Relaxed point defects in AgCu2GeTe4 (I-42m)

Each is one defect in a periodic cell, named by the atoms that it adds and removes. Nearby atoms may have rearranged, and its site needn't be the most stable one. Unless it was free, the lattice is the bulk crystal's, which may come from another functional.

One Te vacancy (Ag6Cu12Ge6Te23), relaxed in r2SCAN+rVV10:
47
Lattice="-9.1299 3.0433 -5.8849 -3.0433 -9.1299 5.8849 12.1732 24.3465 0" pbc="T T T"
Ag -2.834 15.424 -5.758
Te -4.661 10.82 -4.342
Te -1.465 13.606 -4.33
Te 1.498 22.925 -4.26
Te 4.589 25.852 -4.277
Cu -5.712 2.777 -3.259
Cu 0.005 15.207 -2.999
Cu 3.042 18.272 -2.971
Cu -9.144 0.058 -2.86
Cu -2.939 6.152 -2.927
Cu -3.038 12.155 -2.938
Te -7.629 -1.523 -1.563
Te -1.51 4.552 -1.59
Te -4.452 7.735 -1.646
Te -1.512 10.65 -1.573
Te 4.531 16.742 -1.596
Te 1.59 19.852 -1.61
Te -4.458 1.513 -1.532
Te 1.525 13.789 -1.525
Ge 3.393 9.525 -0.204
Ag 0.019 18.271 -0.053
Ge -9.111 -3.027 -0.012
Ge -2.975 3.046 -0.016
Ag 0.082 6.155 -0.036
Ge -3.012 9.179 -0.005
Ge 3.041 15.274 0.002
Ag 6.084 18.313 0.021
Ge 9.171 21.327 -0.016
Ag -6.111 0.03 0.092
Ag 0.024 12.163 0.1
Te -7.601 -4.418 1.623
Te -4.429 -1.512 1.597
Te -1.517 1.565 1.593
Te 1.659 4.609 1.573
Te -1.553 7.668 1.557
Te 1.639 10.546 1.577
Te 4.466 13.725 1.563
Te 7.661 16.705 1.584
Cu -0.245 3.434 2.618
Cu 6.079 15.19 2.888
Cu 9.144 18.274 2.919
Cu -2.972 0.018 3.011
Cu 3.09 6.187 2.955
Cu 3.005 12.161 2.96
Te 7.587 13.655 4.25
Te 4.634 10.716 4.284
Te -1.323 -1.307 4.412
